Relaxed structures: Ag2In

In Ag2In, a fraction x of the Ag atoms was replaced by Cu. Every composition used one cell of 6 atoms with 4 of these sites, and the atoms and the lattice relaxed.

Ag2In (C2/c), relaxed in r2SCAN (our DFT code):
{"group": "C2/c", "cell": {"a": 8.981, "b": 5.208, "c": 5.76, "beta": 122.69}, "sites": [["Ag", "8f", 0.1663, 0.0856, 0.7556], ["In", "4e", 0, 0.4018, 0.25]]}

Ag2In (C2/c), relaxed in MS0 (VASP):
{"group": "C2/c", "cell": {"a": 8.885, "b": 5.16, "c": 5.73, "beta": 122.75}, "sites": [["Ag", "8f", 0.1668, 0.0861, 0.7556], ["In", "4e", 0, 0.4014, 0.25]]}

Ag2In (C2/c), relaxed in r2SCAN+rVV10 (our DFT code):
{"group": "C2/c", "cell": {"a": 8.904, "b": 5.172, "c": 5.725, "beta": 122.64}, "sites": [["Ag", "8f", 0.1664, 0.0858, 0.7553], ["In", "4e", 0, 0.4023, 0.25]]}

Ag2In (C2/c), relaxed in HISS (our DFT code):
{"group": "C2/c", "cell": {"a": 9.105, "b": 5.178, "c": 5.821, "beta": 123.27}, "sites": [["Ag", "8f", 0.166, 0.0849, 0.7544], ["In", "4e", 0, 0.4055, 0.25]]}

Ag2In (C2/c), relaxed in HSE06 (our DFT code):
{"group": "C2/c", "cell": {"a": 9.121, "b": 5.193, "c": 5.838, "beta": 123.36}, "sites": [["Ag", "8f", 0.166, 0.0855, 0.755], ["In", "4e", 0, 0.4041, 0.25]]}

Ag2In (C2/c), relaxed in WC (SIESTA):
{"group": "C2/c", "cell": {"a": 8.908, "b": 5.179, "c": 5.724, "beta": 122.69}, "sites": [["Ag", "8f", 0.1664, 0.086, 0.7565], ["In", "4e", 0, 0.4013, 0.25]]}

CuAg3In2 (P1), relaxed in PBEsol (our DFT code):
6
Lattice="4.3756 -2.5886 0.0336 4.3282 2.5072 0.0348 -3.0919 0.0297 4.6854" pbc="T T T"
In 3.53 -0.552 1.208
Ag 6.507 -0.542 1.174
Ag 0.644 -0.417 1.233
Ag 4.987 0.39 3.533
Cu -0.877 0.451 3.541
In 2.045 0.515 3.573

CuAg3In2 (P1), relaxed in r2SCAN+rVV10 (our DFT code):
6
Lattice="4.3881 -2.6007 0.0364 4.3373 2.5135 0.043 -3.0937 0.0368 4.6993" pbc="T T T"
In 3.536 -0.553 1.214
Ag 6.522 -0.546 1.191
Ag 0.646 -0.415 1.236
Ag 5.003 0.389 3.553
Cu -0.87 0.459 3.55
In 2.058 0.516 3.592

CuAgIn (Cc), relaxed in PBEsol (our DFT code):
{"group": "Cc", "cell": {"a": 8.658, "b": 5.592, "c": 5.094, "beta": 125.34}, "sites": [["Ag", "4a", 0.1602, 0.1319, 0.9913], ["Cu", "4a", 0.3298, 0.4978, 0.4128], ["In", "4a", 0.01, 0.3525, 0.3459]]}

CuAgIn (Cc), relaxed in MS0 (VASP):
{"group": "Cc", "cell": {"a": 8.692, "b": 5.589, "c": 5.094, "beta": 125.44}, "sites": [["Ag", "4a", 0.1589, 0.1325, 0.99], ["Cu", "4a", 0.33, 0.4997, 0.4156], ["In", "4a", 0.011, 0.3521, 0.3444]]}

CuAgIn (Cc), relaxed in r2SCAN+rVV10 (our DFT code):
{"group": "Cc", "cell": {"a": 8.703, "b": 5.591, "c": 5.105, "beta": 125.32}, "sites": [["Ag", "4a", 0.1599, 0.1312, 0.9913], ["Cu", "4a", 0.3298, 0.4982, 0.4129], ["In", "4a", 0.0103, 0.3535, 0.3458]]}

CuAgIn (Cc), relaxed in HISS (our DFT code):
{"group": "Cc", "cell": {"a": 8.911, "b": 5.538, "c": 5.211, "beta": 125.37}, "sites": [["Ag", "4a", 0.1566, 0.1284, 0.9885], ["Cu", "4a", 0.3308, 0.4987, 0.414], ["In", "4a", 0.0126, 0.3589, 0.3474]]}

CuAgIn (Cc), relaxed in HSE06 (our DFT code):
{"group": "Cc", "cell": {"a": 8.915, "b": 5.568, "c": 5.22, "beta": 125.36}, "sites": [["Ag", "4a", 0.1575, 0.129, 0.9892], ["Cu", "4a", 0.3306, 0.4985, 0.4138], ["In", "4a", 0.012, 0.3576, 0.347]]}

CuAgIn (Cc), relaxed in WC (SIESTA):
{"group": "Cc", "cell": {"a": 8.687, "b": 5.629, "c": 5.114, "beta": 125.51}, "sites": [["Ag", "4a", 0.161, 0.1323, 0.9925], ["Cu", "4a", 0.3301, 0.498, 0.4132], ["In", "4a", 0.0089, 0.3529, 0.3443]]}

Cu3AgIn2 (P1), relaxed in PBEsol (our DFT code):
6
Lattice="4.4409 -2.6185 0.1746 4.4045 2.5553 0.1422 -3.0051 -0.0087 4.0133" pbc="T T T"
In 3.77 -0.643 0.714
Cu 6.612 -0.466 1.252
Ag 0.712 -0.407 1.578
Cu 2.901 -1.734 3.189
In 2.869 0.87 3.18
Cu 5.098 -0.454 3.252

Cu3AgIn2 (P1), relaxed in r2SCAN+rVV10 (our DFT code):
6
Lattice="4.4482 -2.6199 0.1709 4.4126 2.5584 0.1417 -3.0124 -0.0068 4.0188" pbc="T T T"
In 3.773 -0.632 0.705
Cu 6.613 -0.456 1.254
Ag 0.711 -0.402 1.571
Cu 2.907 -1.738 3.195
In 2.882 0.868 3.172
Cu 5.109 -0.465 3.268

Cu2In (C2/c), relaxed in r2SCAN (our DFT code):
{"group": "C2/c", "cell": {"a": 8.117, "b": 4.853, "c": 5.385, "beta": 123.26}, "sites": [["Cu", "8f", 0.163, 0.0934, 0.7598], ["In", "4e", 0, 0.3888, 0.25]]}

Cu2In (C2/c), relaxed in PBEsol (our DFT code):
{"group": "C2/c", "cell": {"a": 8.085, "b": 4.82, "c": 5.354, "beta": 123.27}, "sites": [["Cu", "8f", 0.1632, 0.0929, 0.7597], ["In", "4e", 0, 0.3896, 0.25]]}

Cu2In (C2/c), relaxed in MS0 (VASP):
{"group": "C2/c", "cell": {"a": 8.057, "b": 4.794, "c": 5.375, "beta": 123.29}, "sites": [["Cu", "8f", 0.1647, 0.0952, 0.7608], ["In", "4e", 0, 0.3885, 0.25]]}

Cu2In (C2/c), relaxed in r2SCAN+rVV10 (our DFT code):
{"group": "C2/c", "cell": {"a": 8.077, "b": 4.829, "c": 5.357, "beta": 123.24}, "sites": [["Cu", "8f", 0.1631, 0.0934, 0.7597], ["In", "4e", 0, 0.3891, 0.25]]}

Cu2In (C2/c), relaxed in HSE06 (our DFT code):
{"group": "C2/c", "cell": {"a": 8.282, "b": 4.87, "c": 5.506, "beta": 124.3}, "sites": [["Cu", "8f", 0.1621, 0.0927, 0.7565], ["In", "4e", 0, 0.3921, 0.25]]}

Cu2In (C2/c), relaxed in WC (SIESTA):
{"group": "C2/c", "cell": {"a": 8.117, "b": 4.852, "c": 5.339, "beta": 122.94}, "sites": [["Cu", "8f", 0.1635, 0.0927, 0.7621], ["In", "4e", 0, 0.3879, 0.25]]}
